Relaxed surfaces of Al2HB3O8 (Pnma)

Miller indices refer to the conventional cell with roughly a = 7.5 Å, b = 10.5 Å, c = 8.9 Å. A slab's termination, or an adsorbate's site, needn't be the most stable one. Unless it was free, the lattice is the bulk crystal's, which may come from another functional.

A (100) slab (16 Al, 24 B, 8 H and 64 O atoms), relaxed in r2SCAN:
112
Lattice="8.8308 0 0 0 10.5294 0 0 0 31.5989" pbc="T T F"
H 3.118 2.632 7.297
O 3.775 2.632 7.995
O 5.258 0.202 9.231
Al 3.953 1.276 9.233
Al 3.953 3.988 9.233
O 5.258 5.062 9.231
O 1.895 6.721 9.532
O 1.895 9.073 9.532
O 2.366 0.844 9.651
O 2.366 4.421 9.651
B 1.331 7.897 9.949
B 1.67 5.489 10.101
B 1.67 10.305 10.101
B 6.239 0.207 10.185
B 6.239 5.057 10.185
O 4.567 2.632 10.285
H 1.499 2.632 10.612
O 6.909 6.134 10.556
O 6.909 9.66 10.556
B 5.93 2.632 10.651
O 6.573 1.453 10.811
O 6.573 3.812 10.811
O 0.247 7.897 10.763
O 0.758 5.333 11.121
O 0.758 10.461 11.121
O 1.01 2.632 11.439
Al 8.214 6.486 11.63
Al 8.214 9.308 11.63
Al 0.611 1.202 12.48
Al 0.611 4.063 12.48
O 7.799 7.897 12.679
O 8.104 0.059 12.991
O 8.104 5.206 12.991
O 8.636 2.632 13.408
O 2.437 6.723 13.362
H 7.194 7.897 13.43
O 2.437 9.071 13.362
O 2 0.87 13.49
O 2 4.394 13.49
B 3.04 7.897 13.734
B 2.688 5.462 13.896
B 2.688 10.332 13.896
B 7.108 0.195 13.95
B 7.108 5.07 13.95
B 7.469 2.632 14.116
O 6.393 6.124 14.336
O 6.393 9.67 14.336
H 2.813 2.632 14.425
O 4.202 7.897 14.449
O 6.86 1.46 14.481
O 6.86 3.805 14.481
O 3.663 5.335 14.878
O 3.663 10.459 14.878
O 3.393 2.632 15.197
Al 5.027 6.471 15.367
Al 5.027 9.323 15.367
Al 3.804 1.207 16.232
Al 3.804 4.058 16.232
O 5.437 7.897 16.402
O 5.167 0.071 16.721
O 5.167 5.194 16.721
O 4.628 2.632 17.15
O 1.971 6.725 17.118
O 1.971 9.069 17.118
H 6.018 7.897 17.174
O 2.438 0.86 17.263
O 2.438 4.405 17.263
B 1.362 7.897 17.483
B 1.723 5.46 17.648
B 1.723 10.334 17.648
B 6.143 0.197 17.703
B 6.143 5.067 17.703
B 5.79 2.632 17.865
O 6.831 6.135 18.109
O 6.831 9.659 18.109
O 6.393 1.458 18.237
H 1.636 2.632 18.169
O 6.393 3.806 18.237
O 0.195 7.897 18.191
O 0.727 5.323 18.608
O 0.727 10.471 18.608
O 1.032 2.632 18.92
Al 8.22 6.467 19.119
Al 8.22 9.327 19.119
Al 0.617 1.221 19.969
Al 0.617 4.044 19.969
O 7.82 7.897 20.16
O 8.073 0.069 20.478
O 8.073 5.196 20.478
O 8.583 2.632 20.836
O 2.258 6.718 20.788
O 2.258 9.077 20.788
B 2.901 7.897 20.948
O 1.922 0.87 21.043
O 1.922 4.395 21.043
H 7.332 7.897 20.987
O 4.264 7.897 21.314
B 2.592 5.472 21.414
B 2.592 10.322 21.414
B 7.161 0.225 21.498
B 7.161 5.04 21.498
B 7.5 2.632 21.65
O 6.465 6.108 21.948
O 6.465 9.686 21.948
O 6.936 1.456 22.067
O 6.936 3.808 22.067
O 3.573 5.467 22.368
Al 4.877 6.541 22.366
Al 4.877 9.253 22.366
O 3.573 10.327 22.368
O 5.055 7.897 23.604
H 5.712 7.897 24.302

A (021) slab (24 Al, 36 B, 12 H and 96 O atoms), relaxed in r2SCAN with the first 60 atoms held:
168
Lattice="7.5261 0 0 0 20.5621 0 0 0 27.5872" pbc="T T F"
O 1.34 11.401 11.396
O 2.365 9.253 11.482
O 5.161 3.724 11.583
O 6.186 1.576 11.669
O 1.398 3.966 11.727
O 2.217 18.859 11.767
O 4.65 7.206 11.875
O 4.65 17.412 12.001
O 6.963 12.528 12.068
O 5.98 19.362 12.068
B 5.514 2.595 12.276
B 5.601 8.134 12.284
Al 4.217 15.643 12.267
H 6.213 13.05 12.38
Al 7.072 0.11 12.453
B 5.601 18.213 12.623
B 1.838 8.838 12.703
Al 3.309 6.378 12.873
H 2.45 14 12.946
B 1.838 18.917 13.042
B 1.751 3.893 13.05
Al 0.454 11.408 13.059
O 2.217 7.688 13.259
O 0.887 9.639 13.325
O 3.2 14.523 13.258
O 0.887 19.844 13.451
O 5.161 2.523 13.599
O 5.98 8.192 13.559
O 1.398 2.764 13.743
O 2.423 4.912 13.657
O 6.128 17.798 13.844
O 5.103 15.65 13.93
O 1.546 12.37 14.028
O 2.365 18.04 13.988
O 6.639 0.718 14.136
O 4.326 6.039 14.329
O 6.639 10.923 14.262
O 5.309 12.874 14.329
B 5.689 1.645 14.545
Al 7.072 9.154 14.528
B 5.775 16.669 14.537
H 5.076 6.562 14.641
Al 4.217 14.184 14.714
B 5.689 11.724 14.884
B 1.925 2.349 14.964
Al 0.454 20.452 15.134
H 1.313 7.512 15.207
Al 3.309 4.92 15.32
B 1.925 12.428 15.303
B 2.012 17.967 15.311
O 1.546 1.2 15.52
O 0.563 8.034 15.519
O 2.876 3.15 15.586
O 2.876 13.356 15.712
O 5.309 1.703 15.82
O 6.128 16.596 15.86
O 1.34 18.986 15.918
O 2.365 16.838 16.004
O 5.161 11.309 16.105
O 6.186 9.162 16.191
H 7.243 4.049 6.385
O 0.287 4.388 7.069
O 7.216 14.517 7.28
O 6.049 11.714 7.415
O 4.512 9.914 7.496
O 4.162 20.298 7.524
O 1.77 9.947 7.711
O 0.345 16.801 7.797
B 5.527 10.62 8.018
Al 7.065 12.94 7.991
B 7.078 15.638 8.01
B 4.431 0.85 8.284
Al 3.289 9.087 8.402
H 2.099 6.782 8.511
Al 3.092 19.343 8.474
O 3.327 1.731 8.566
Al 0.479 3.813 8.64
B 1.714 10.927 8.589
B 1.43 16.76 8.607
B 2.051 1.24 8.722
O 2.855 7.325 8.763
O 0.967 12.081 8.805
O 1.809 20.464 8.802
O 5.625 1.046 8.876
O 0.938 2.082 8.904
O 2.339 17.756 8.906
O 6.165 15.739 9.082
O 1.561 15.531 9.234
O 6.072 10.284 9.319
O 1.511 4.881 9.523
O 4.627 8.431 9.62
O 2.701 10.605 9.642
O 6.593 3.459 9.719
O 6.639 13.506 9.666
O 5.141 5.373 9.823
O 4.2 18.95 9.837
Al 6.893 1.595 9.917
B 5.976 14.719 9.993
Al 4.068 6.747 10.138
B 5.628 9.244 10.079
H 4.976 19.411 10.184
B 5.6 4.227 10.344
H 1.007 20.367 10.377
B 2.007 15.2 10.476
Al 0.486 12.797 10.597
O 0.348 0.338 10.847
B 1.887 4.896 10.8
Al 3.27 17.837 10.843
B 2.143 10.44 10.888
O 1.624 14.057 11.041
O 5.292 14.806 11.139
O 2.845 16.105 11.116
O 2.792 5.864 11.199
O 6.146 9.019 11.341
O 1.38 11.543 16.246
O 2.234 5.756 16.448
O 4.734 14.698 16.388
O 4.681 4.457 16.472
O 5.902 6.505 16.546
Al 4.256 2.725 16.744
B 5.383 10.122 16.699
O 7.178 20.224 16.74
B 5.639 15.667 16.787
Al 7.04 7.765 16.99
B 5.519 5.362 17.111
H 6.519 0.195 17.21
B 1.926 16.335 17.243
H 2.55 1.151 17.403
Al 3.458 13.815 17.449
B 1.898 11.318 17.508
B 1.55 5.843 17.594
O 3.326 1.612 17.75
Al 0.633 18.968 17.67
O 2.385 15.189 17.764
O 0.887 7.056 17.921
O 4.825 9.957 17.945
O 0.933 17.103 17.868
O 2.899 12.131 17.967
O 6.015 15.681 18.064
O 1.455 10.278 18.268
O 5.965 5.031 18.354
O 1.361 4.823 18.506
O 5.188 2.806 18.682
O 6.588 18.48 18.683
O 1.901 19.516 18.711
O 5.717 0.098 18.785
O 6.559 8.481 18.782
O 4.671 13.237 18.825
Al 7.047 16.749 18.947
B 5.475 19.322 18.865
B 6.096 3.802 18.98
B 5.812 9.635 18.998
O 4.199 18.831 19.021
Al 4.434 1.219 19.114
H 5.427 13.78 19.077
Al 4.237 11.475 19.185
B 3.095 19.712 19.303
B 0.449 4.924 19.577
Al 0.461 7.622 19.596
B 1.999 9.942 19.569
O 7.181 3.762 19.79
O 5.756 10.615 19.876
O 3.364 0.264 20.064
O 3.014 10.648 20.091
O 1.477 8.848 20.172
O 0.31 6.045 20.307
O 7.239 16.174 20.518
H 0.283 16.513 21.203

A (112) slab (24 Al, 36 B, 12 H and 96 O atoms), relaxed in r2SCAN with the first 68 atoms held:
168
Lattice="12.9425 0 0 4.1897 15.0976 0 0 0 27.2015" pbc="T T F"
B 7.286 9.778 11.201
B 12.035 2.357 11.293
O 12.486 1.083 11.615
O 5.888 2.992 11.607
O 12.754 3.458 11.755
O 12.117 7.036 11.768
O 5.016 8.062 11.852
O 4.378 11.64 11.865
O 11.244 12.106 12.013
O 4.646 14.014 12.005
B 5.098 12.74 12.327
B 9.846 5.32 12.419
B 0.971 3.419 12.485
Al 3.342 7.473 12.485
O 6.834 9.875 12.511
H 9.283 11.375 12.529
O 1.721 4.565 12.553
O 8.759 4.656 12.807
O 14.461 7.637 12.849
Al 0.719 0.523 12.917
B 3.054 4.654 12.95
O 3.7 5.818 12.922
O 1.362 2.281 13.127
B 11.726 6.786 13.05
B 11.89 12.447 13.126
O 6.185 12.582 13.079
O 13.223 12.852 13.086
O 2.469 0.258 13.286
Al 5.53 3.1 13.316
O 10.566 6.105 13.318
O 3.707 3.497 13.356
O 8.847 11.514 13.379
H 7.095 14.505 13.423
Al 5.659 8.816 13.454
Al 7.097 11.247 13.748
O 4.859 1.469 13.846
H 5.661 5.559 13.779
O 3.909 8.55 13.822
Al 3.036 1.867 13.886
O 6.097 4.708 13.915
O 15.132 13.959 13.884
O 7.204 2.685 14.074
O 12.475 7.212 14.116
O 6.571 7.482 14.123
B 13.808 7.617 14.076
B 13.973 13.278 14.151
B 5.512 0.312 14.252
Al 7.847 4.443 14.285
O 9.056 14.246 14.279
O 12.75 0.31 14.394
O 11.237 12.427 14.352
O 6.845 0.402 14.648
B 7.595 1.547 14.716
H 3.473 8.689 14.672
O 5.922 10.189 14.69
Al 9.414 12.591 14.716
B 15.852 14.744 14.782
B 7.658 7.323 14.875
O 8.11 6.049 15.197
O 14.455 7.958 15.189
O 8.378 8.424 15.336
O 7.74 12.002 15.349
O 8.754 1.509 15.446
O 13.582 13.028 15.433
O 2.678 1.974 15.594
O 9.022 3.883 15.586
B 9.474 2.609 15.908
B 5.47 10.286 16.001
O 8.678 13.891 7.991
B 7.651 12.942 8.144
O 7.99 11.622 8.204
O 6.386 13.378 8.342
O 2.713 7.124 8.453
H 14.738 6.829 8.663
O 11.196 4.87 8.935
B 9.687 13.897 8.863
O 10.555 14.945 8.952
B 5.951 14.492 9.075
O 4.615 14.589 9.256
O 5.563 2.645 9.363
Al 9.087 11.18 9.432
O 4.665 7.913 9.506
O 10.849 10.653 9.474
O 2.717 0.201 9.644
B 3.339 7.524 9.562
H 11.289 9.807 9.62
O 13.328 6.685 9.703
O 9.905 12.797 9.716
B 11.647 15.04 9.757
Al 10.193 3.938 9.935
O 12.308 13.836 10.083
O 7.911 1.11 10.227
B 2.573 1.5 10.193
O 1.543 2.255 10.236
Al 7.067 2.633 10.23
O 8.368 3.841 10.151
Al 11.906 5.872 10.163
O 14.765 14.963 10.235
H 10.277 0.796 10.283
O 6.597 8.981 10.32
O 13.358 11.714 10.309
Al 11.532 12.149 10.311
B 4.913 2.511 10.543
Al 13.983 13.407 10.52
O 10.874 2.483 10.601
B 5.415 8.314 10.564
Al 16.551 14.631 10.622
B 13.991 10.518 10.744
O 15.661 12.902 10.749
O 2.674 7.6 10.79
O 13.318 9.382 10.754
O 8.392 10.446 10.816
O 3.797 1.915 10.908
H 8.272 4.359 10.985
Al 13.772 7.681 11.071
O 10.364 5.235 11.166
O 15.306 10.604 11.189
B 16.107 11.707 11.259
B 9.592 8.357 15.942
O 10.392 9.46 16.012
O 15.335 14.829 16.035
Al 11.926 12.383 16.13
H 0.294 0.607 16.216
O 4.769 3.051 16.294
O 4.364 9.618 16.385
O 12.381 10.681 16.448
O 10.082 12.463 16.412
O 10.038 7.162 16.452
B 11.707 9.546 16.458
O 10.634 2.483 16.6
Al 9.147 5.433 16.58
B 7.341 11.75 16.638
B 3.654 2.455 16.659
Al 11.716 6.656 16.681
H 11.232 4.17 16.918
Al 14.166 7.915 16.89
O 12.341 8.35 16.892
O 6.159 11.083 16.882
Al 1.499 2.333 16.972
O 7.023 2.711 16.965
B 5.993 3.466 17.009
O 13.598 3.856 16.974
O 10.934 5.101 16.966
Al 13.792 14.192 17.039
O 13.14 1.125 17.05
O 13.39 6.228 17.119
Al 11.316 1.028 17.266
B 14.051 5.024 17.444
O 2.851 7.267 17.486
O 12.371 13.379 17.499
O 5.849 4.765 17.558
H 14.409 10.257 17.582
B 9.417 12.54 17.639
O 14.849 9.41 17.727
O 8.091 12.151 17.696
O 3.003 2.321 17.838
Al 3.669 8.884 17.77
O 8.141 5.475 17.945
B 6.805 5.572 18.126
O 2.201 5.118 18.25
O 10.312 0.096 18.267
B 3.069 6.167 18.338
H 10.961 13.234 18.539
O 10.043 12.94 18.748
O 6.37 6.685 18.86
O 4.766 8.442 18.998
B 5.105 7.121 19.057
O 4.078 6.173 19.211

A (012) slab (24 Al, 36 B, 12 H and 96 O atoms), relaxed in r2SCAN with the first 90 atoms held:
168
Lattice="7.5261 0 0 0 22.8353 0 0 0 29.3835" pbc="T T F"
O 5.98 13.185 11.572
Al 7.072 16.637 11.559
O 6.963 20.812 11.585
O 0.563 15.148 11.691
Al 0.454 19.323 11.716
O 1.546 22.775 11.703
B 1.925 1.194 11.939
B 5.775 9.552 11.959
O 6.128 10.872 12.072
B 1.838 12.248 12.092
H 6.213 21.048 12.146
O 5.309 0.167 12.244
O 4.65 6.937 12.339
O 2.365 10.98 12.332
O 2.423 4.032 12.411
O 6.639 18.219 12.396
Al 3.309 5.677 12.651
Al 7.072 14.01 12.661
O 2.876 1.469 12.915
O 6.186 15.656 12.901
O 6.128 8.707 12.98
O 0.887 12.751 12.972
O 1.546 19.521 13.068
B 5.601 7.44 13.22
O 2.365 8.816 13.239
H 2.45 21.475 13.166
B 2.012 10.136 13.353
B 5.689 18.494 13.372
Al 4.217 0.365 13.595
O 4.326 4.54 13.621
O 5.309 19.748 13.608
O 2.217 6.502 13.739
O 3.2 21.711 13.727
Al 3.309 3.05 13.752
B 1.838 7.757 13.975
B 5.514 16.114 13.995
O 5.161 17.434 14.108
B 1.925 18.81 14.128
H 5.076 4.775 14.182
O 5.98 6.729 14.28
O 4.65 1.946 14.432
O 1.34 10.595 14.446
O 6.639 13.499 14.375
O 1.398 17.543 14.368
Al 0.454 12.24 14.687
Al 4.217 20.573 14.697
O 5.103 22.218 14.937
O 0.887 8.032 14.951
O 5.161 15.27 15.016
O 2.876 19.314 15.008
O 2.217 3.248 15.104
H 1.313 5.203 15.202
B 5.689 14.002 15.256
O 1.398 15.379 15.275
B 5.601 2.221 15.408
B 1.751 16.699 15.389
O 5.98 3.475 15.644
Al 7.072 6.927 15.631
O 6.963 11.102 15.657
O 0.563 5.438 15.763
Al 0.454 9.613 15.788
O 1.546 13.065 15.775
B 1.925 14.319 16.011
B 5.775 22.677 16.031
O 6.128 1.162 16.144
B 1.838 2.538 16.164
H 6.213 11.338 16.218
O 5.309 13.292 16.316
O 2.365 1.27 16.404
O 4.65 20.062 16.411
O 6.639 8.508 16.468
O 2.423 17.157 16.482
Al 7.072 4.3 16.733
Al 3.309 18.803 16.723
O 0.887 3.041 17.044
O 6.186 5.945 16.973
O 2.876 14.594 16.987
O 1.546 9.811 17.14
O 6.128 21.832 17.052
H 2.45 11.765 17.238
B 5.601 20.565 17.292
O 2.365 21.941 17.311
B 2.012 0.426 17.425
B 5.689 8.783 17.444
O 5.309 10.038 17.68
Al 4.217 13.49 17.667
O 4.326 17.665 17.693
O 3.2 12 17.799
Al 3.309 16.176 17.824
O 2.217 19.628 17.811
O 2.716 0.249 7.439
H 2.402 1.172 7.488
O 1.21 2.746 8.31
O 2.331 20.912 8.296
B 2.031 22.267 8.253
O 6.563 5.315 8.526
Al 0.451 4.309 8.72
O 1.739 5.684 8.742
O 2.212 18.635 9.043
O 1.012 22.776 9.064
B 1.95 19.973 9.217
B 5.512 5.556 9.332
Al 0.372 1.692 9.407
O 4.926 6.76 9.459
H 1.905 9.102 9.53
O 6.713 3.005 9.579
O 2.216 16.356 9.716
B 1.686 17.578 9.761
B 1.953 5.664 10.03
O 2.715 9.301 10.009
O 4.979 4.482 10.189
B 5.579 3.264 10.265
O 4.677 11.678 10.326
H 1.78 15.709 10.327
O 6.747 0.587 10.443
O 1.298 20.371 10.357
O 1.12 4.54 10.574
Al 3.16 10.969 10.55
O 0.562 17.829 10.596
Al 0.407 22 10.636
Al 4.084 7.664 10.654
O 2.116 12.489 10.808
O 2.695 6.366 10.953
O 4.919 9.158 11.001
O 5.09 2.245 11.094
O 1.375 2.254 11.169
B 5.698 1.002 11.267
B 5.6 11.939 11.283
B 1.647 3.616 11.405
B 5.41 6.362 17.979
B 1.934 8.976 18.116
B 1.837 20.873 18.101
O 5.138 7.724 18.214
O 1.327 7.733 18.29
O 1.156 0.819 18.383
O 6.458 3.611 18.431
O 5.879 20.324 18.575
Al 0.321 2.313 18.729
Al 4.17 10.813 18.748
O 4.883 5.438 18.81
O 4.325 14.984 18.787
Al 6.923 21.844 18.833
O 2.984 9.391 18.94
O 5.061 12.442 19.026
B 1.815 6.714 19.118
H 5.543 17.104 19.057
O 0.914 21.135 19.057
O 1.216 5.496 19.194
O 6.478 0.677 19.374
B 5.716 4.314 19.353
B 5.449 15.235 19.623
O 5.979 16.457 19.668
O 2.95 6.972 19.804
H 5.669 0.876 19.853
O 1.163 3.218 19.925
Al 4.135 8.286 19.977
B 1.749 4.421 20.051
B 5.713 12.84 20.167
O 4.775 10.037 20.319
O 5.975 14.178 20.341
O 5.502 4.294 20.641
Al 4.214 5.669 20.664
O 2.8 4.663 20.858
O 4.973 7.232 21.074
B 5.794 10.546 21.131
O 6.094 11.9 21.087
H 6.165 8.805 21.895
O 6.479 9.728 21.945

A (012) slab (40 Al, 60 B, 20 H and 160 O atoms), relaxed in r2SCAN with the first 90 atoms held:
280
Lattice="7.5261 0 0 0 22.8353 0 0 0 37.5273" pbc="T T F"
O 5.98 3.475 15.644
Al 7.072 6.927 15.631
O 6.963 11.102 15.657
O 0.563 5.438 15.763
Al 0.454 9.613 15.788
O 1.546 13.065 15.775
B 1.925 14.319 16.011
B 5.775 22.677 16.031
O 6.128 1.162 16.144
B 1.838 2.538 16.164
H 6.213 11.338 16.218
O 5.309 13.292 16.316
O 2.365 1.27 16.404
O 4.65 20.062 16.411
O 6.639 8.508 16.468
O 2.423 17.157 16.482
Al 7.072 4.3 16.733
Al 3.309 18.803 16.723
O 0.887 3.041 17.044
O 6.186 5.945 16.973
O 2.876 14.594 16.987
O 1.546 9.811 17.14
O 6.128 21.832 17.052
H 2.45 11.765 17.238
B 5.601 20.565 17.292
O 2.365 21.941 17.311
B 2.012 0.426 17.425
B 5.689 8.783 17.444
O 5.309 10.038 17.68
Al 4.217 13.49 17.667
O 4.326 17.665 17.693
O 3.2 12 17.799
Al 3.309 16.176 17.824
O 2.217 19.628 17.811
B 1.838 20.882 18.047
B 5.514 6.404 18.067
O 5.161 7.724 18.18
B 1.925 9.1 18.2
H 5.076 17.9 18.254
O 6.639 3.789 18.447
O 1.398 7.833 18.439
O 5.98 19.854 18.352
O 1.34 0.885 18.518
O 4.65 15.071 18.504
Al 0.454 2.53 18.759
Al 4.217 10.863 18.769
O 5.103 12.508 19.009
O 0.887 21.157 19.023
O 5.161 5.56 19.088
O 2.876 9.604 19.08
O 2.217 16.374 19.176
B 5.689 4.292 19.327
O 1.398 5.668 19.347
H 1.313 18.328 19.274
B 1.751 6.989 19.46
B 5.601 15.346 19.48
O 6.963 1.392 19.729
O 5.98 16.6 19.716
Al 7.072 20.052 19.703
O 1.546 3.355 19.847
O 0.563 18.563 19.835
Al 0.454 22.738 19.86
B 1.925 4.609 20.083
B 5.775 12.967 20.103
O 6.128 14.287 20.216
B 1.838 15.663 20.236
H 6.213 1.627 20.29
O 5.309 3.582 20.388
O 4.65 10.352 20.483
O 2.365 14.395 20.475
O 6.639 21.634 20.54
O 2.423 7.447 20.554
Al 3.309 9.092 20.795
Al 7.072 17.425 20.805
O 6.186 19.071 21.045
O 2.876 4.884 21.059
O 6.128 12.122 21.124
O 0.887 16.166 21.116
O 1.546 0.101 21.212
H 2.45 2.055 21.31
B 5.601 10.855 21.363
O 2.365 12.231 21.383
B 2.012 13.551 21.496
B 5.689 21.909 21.516
Al 4.217 3.78 21.739
O 5.309 0.328 21.752
O 4.326 7.955 21.765
O 3.2 2.29 21.87
Al 3.309 6.465 21.896
O 2.217 9.917 21.883
O 2.92 0.663 8.14
H 2.47 1.535 8.084
O 1.088 2.876 8.533
O 6.457 5.442 8.647
Al 0.336 4.444 8.91
O 1.616 5.804 8.924
B 2.22 22.615 8.868
O 2.674 21.314 9.016
O 1.036 0.18 9.498
B 5.424 5.735 9.456
H 2.002 8.963 9.508
O 4.899 6.968 9.578
Al 0.26 1.87 9.682
O 2.647 19.048 9.783
B 2.163 20.325 9.811
O 6.626 3.214 9.854
O 2.774 9.114 10.057
B 1.871 5.748 10.204
O 4.841 4.68 10.312
O 2.808 16.753 10.32
B 5.428 3.455 10.422
O 6.525 0.753 10.541
B 2.18 17.925 10.452
O 4.592 11.906 10.595
Al 3.958 7.806 10.746
O 1.129 20.628 10.669
O 1.074 4.632 10.77
Al 3.356 10.714 10.794
O 1.86 11.801 10.751
H 2.354 16.03 10.804
Al 0.164 22.204 10.917
O 2.644 6.455 11.089
O 4.855 2.413 11.165
B 5.42 1.145 11.304
O 4.639 9.413 11.328
O 1.057 18.032 11.287
O 1.219 2.346 11.426
B 5.638 12.13 11.417
B 1.604 3.692 11.59
O 6.216 13.328 11.578
O 6.623 20.937 11.654
Al 0.26 19.567 11.916
O 0.999 15.322 12.045
B 1.748 11.921 12.056
O 1.086 0.103 12.233
O 4.95 0.264 12.198
B 5.656 9.759 12.181
O 6.134 11.028 12.236
H 5.819 21.095 12.163
B 1.675 1.283 12.298
O 4.633 7.048 12.357
O 2.481 4.083 12.517
Al 0.266 16.812 12.463
O 2.707 10.936 12.644
Al 7.337 14.126 12.611
O 6.653 18.295 12.613
Al 3.376 5.77 12.677
O 1.005 12.661 12.935
O 6.164 8.788 13.031
O 2.711 1.558 13.132
O 6.425 15.8 13.123
B 5.609 7.526 13.225
O 1.235 19.774 13.374
B 5.569 18.502 13.458
H 2.205 21.572 13.471
O 4.424 4.602 13.608
O 2.663 8.787 13.598
B 2.258 10.086 13.627
O 5.078 19.739 13.585
Al 4.07 0.412 13.692
Al 3.385 3.149 13.832
O 2.332 6.464 13.913
O 3.05 21.778 13.893
H 5.167 4.92 14.138
B 5.526 16.131 14.078
B 1.98 7.716 14.179
O 5.061 17.434 14.185
B 1.782 18.931 14.235
O 6.01 6.759 14.253
O 1.364 17.555 14.316
O 4.657 1.964 14.444
O 6.719 13.534 14.379
O 1.377 10.575 14.524
Al 0.461 12.234 14.661
Al 4.129 20.62 14.747
O 5.077 22.23 14.939
O 0.921 8.01 15.015
O 5.102 15.22 14.998
O 2.792 19.339 15.069
O 2.284 3.308 15.177
H 1.347 5.244 15.231
B 5.716 13.977 15.233
O 1.407 15.393 15.267
B 5.609 2.226 15.418
B 1.761 16.693 15.381
B 1.846 11.167 22.11
B 5.524 19.535 22.146
H 5.11 8.148 22.296
O 5.17 20.835 22.26
B 1.953 22.251 22.294
O 6.047 10.084 22.35
O 4.684 5.382 22.513
O 6.555 16.889 22.458
O 1.339 21.008 22.529
O 1.314 13.998 22.588
Al 0.366 15.608 22.78
Al 4.224 1.158 22.866
O 5.14 2.817 23.004
O 0.894 11.428 23.083
O 2.956 22.694 23.149
O 5.127 18.673 23.211
B 5.743 5.677 23.349
O 2.247 6.633 23.274
B 5.545 17.297 23.292
O 1.298 18.794 23.342
H 1.404 8.473 23.389
B 1.763 20.097 23.449
O 6.095 6.929 23.614
O 6.813 14.45 23.634
Al 7.148 10.244 23.695
Al 0.307 12.98 23.836
B 6.021 3.307 23.9
O 6.426 4.605 23.93
O 0.661 8.79 23.919
O 1.315 16.489 23.942
H 5.968 14.656 24.056
B 1.806 17.726 24.069
O 4.998 16.454 24.153
B 1.846 5.867 24.303
O 6.474 11.835 24.395
O 2.662 20.428 24.404
O 2.401 4.605 24.496
O 4.768 0.732 24.593
Al 7.139 7.623 24.85
O 6.47 2.457 24.883
O 2.89 17.933 24.914
Al 3.574 22.102 24.916
O 6.244 9.31 25.01
Al 4.029 19.416 25.064
O 0.87 6.344 25.17
B 5.438 12.11 25.229
O 2.371 2.364 25.291
B 1.893 3.634 25.346
O 1.187 13.129 25.329
O 4.849 13.29 25.294
H 2.056 15.133 25.364
B 5.511 1.472 25.471
O 4.762 20.906 25.482
Al 4.023 16.661 25.611
O 2.453 0.065 25.949
B 5.367 9.7 25.937
O 2.86 15.291 25.873
B 1.875 1.262 26.11
O 4.982 11.046 26.101
O 0.876 3.98 26.199
B 1.657 12.247 26.224
O 4.82 18.195 26.24
O 6.407 6.938 26.438
O 1.092 10.98 26.362
Al 3.927 14.024 26.61
Al 7.119 2.679 26.733
H 6.117 20.198 26.723
O 5.623 1.592 26.776
Al 0.195 5.587 26.781
O 4.837 8.76 26.757
O 0.829 1.486 26.932
O 4.892 15.6 26.858
O 2.762 12.64 26.986
B 1.665 9.938 27.106
B 5.943 18.303 27.076
O 1.078 8.712 27.215
O 6.571 19.475 27.207
B 5.634 7.645 27.323
O 6.537 4.279 27.47
O 2.863 10.179 27.674
B 5.926 15.903 27.717
O 6.41 17.18 27.744
Al 4.023 11.522 27.845
O 1.136 6.425 27.949
H 5.765 4.429 28.019
O 4.799 13.213 28.03
B 1.661 7.657 28.071
O 6.437 14.914 28.511
O 5.379 7.589 28.603
Al 4.099 8.949 28.618
B 5.983 13.612 28.659
O 2.694 7.951 28.88
O 4.851 10.516 28.994
H 6.233 11.858 29.443
O 6.683 12.729 29.387
